Relaxed structures: Im-3m Li(110) on Cmc21 MoP2(111)

4 cells of Li(110) on 1 of MoP2(111), with [1-13] along [1-10]; the film is strained by +1.8% and −2.3% in the plane and +0.3% along its normal. The learned potential PET-MAD placed the film on the substrate, for up to three pairs of terminations. DFT then relaxed up to 6 Å on each side of the interface, with the rest of the substrate held and the rest of the film rigid, and the same atoms of each slab alone.

The interface (20 Li, 10 Mo and 20 P atoms), relaxed in r2SCAN+rVV10:
50
Lattice="5.8099 0 0 0.857 5.8416 0 0 0 38.4" pbc="T T F"
P 3.014 1.026 7.691
Mo 3.128 3.263 8.248
P 5.23 4.483 8.527
P 2.35 5.564 8.587
Mo 5.096 0.909 8.931
P 0.838 2.858 8.97
P 3.752 2.503 10.309
Mo 3.937 4.959 10.638
P 5.275 0.139 11.168
P 2.33 1.331 11.425
Mo 5.953 2.531 11.44
P 1.732 4.42 11.645
P 4.636 4.088 12.839
Mo 3.948 0.7 13.209
P 0.317 1.738 13.777
P 3.223 2.952 13.997
Mo 1.005 4.115 14.022
P 1.73 0.187 14.254
P 5.48 5.67 15.431
Mo 4.809 2.263 15.797
P 1.163 3.317 16.371
P 4.072 4.501 16.584
Mo 1.832 5.666 16.622
P 2.584 1.735 16.787
P 5.563 1.471 18.141
Mo 5.641 3.869 18.38
P 2.004 4.944 19.04
P 4.008 0.264 19.056
Mo 1.962 1.404 19.056
P 3.408 3.34 19.311
Li 0.103 0.271 20.919
Li 1.144 3.332 21.031
Li 3.916 5.052 21.064
Li 3.899 2.033 21.24
Li 1.859 1.324 23.404
Li 4.676 0.089 23.665
Li 5.172 3.041 23.658
Li 2.4 4.278 23.68
Li 0.403 0.779 26.072
Li 3.522 2.239 26.072
Li 0.831 3.7 26.072
Li 3.95 5.16 26.072
Li 4.658 0.041 28.494
Li 1.967 1.501 28.494
Li 5.086 2.962 28.494
Li 2.396 4.422 28.494
Li 0.403 0.779 30.862
Li 3.523 2.24 30.862
Li 0.832 3.7 30.862
Li 3.951 5.16 30.862

The slab of Cmc21 MoP2(111) alone (10 Mo and 20 P atoms), relaxed in r2SCAN+rVV10:
30
Lattice="5.8099 0 0 0.857 5.8416 0 0 0 25.6" pbc="T T F"
P 3.014 1.026 6.991
Mo 3.128 3.263 7.548
P 5.23 4.483 7.827
P 2.35 5.564 7.887
Mo 5.096 0.909 8.231
P 0.838 2.858 8.27
P 3.752 2.503 9.61
Mo 3.937 4.959 9.938
P 5.275 0.139 10.468
P 2.33 1.331 10.725
Mo 5.953 2.531 10.74
P 1.732 4.42 10.945
P 4.636 4.088 12.139
Mo 3.948 0.7 12.509
P 0.317 1.738 13.077
P 3.223 2.952 13.297
Mo 1.005 4.115 13.322
P 1.73 0.187 13.554
P 5.485 5.672 14.737
Mo 4.816 2.264 15.096
P 1.178 3.308 15.666
P 4.062 4.505 15.883
Mo 1.828 5.663 15.92
P 2.591 1.733 16.109
P 5.535 1.464 17.474
Mo 5.61 3.871 17.655
P 3.947 0.23 18.338
Mo 1.971 1.424 18.346
P 2.004 4.94 18.353
P 3.463 3.346 18.663

The strained slab of Im-3m Li(110) alone (20 Li atoms), relaxed in r2SCAN+rVV10:
20
Lattice="5.8099 0 0 0.857 5.8416 0 0 0 23.04" pbc="T T F"
Li 0.396 0.793 6.734
Li 3.515 2.253 6.734
Li 0.824 3.714 6.734
Li 3.943 5.174 6.734
Li 4.649 0.058 9.1
Li 1.958 1.518 9.1
Li 5.078 2.979 9.1
Li 2.387 4.439 9.1
Li 0.395 0.791 11.517
Li 3.514 2.252 11.517
Li 0.824 3.712 11.517
Li 3.943 5.173 11.517
Li 4.651 0.053 13.939
Li 1.96 1.514 13.939
Li 5.079 2.974 13.939
Li 2.389 4.435 13.939
Li 0.396 0.792 16.306
Li 3.516 2.252 16.306
Li 0.825 3.712 16.306
Li 3.944 5.173 16.306
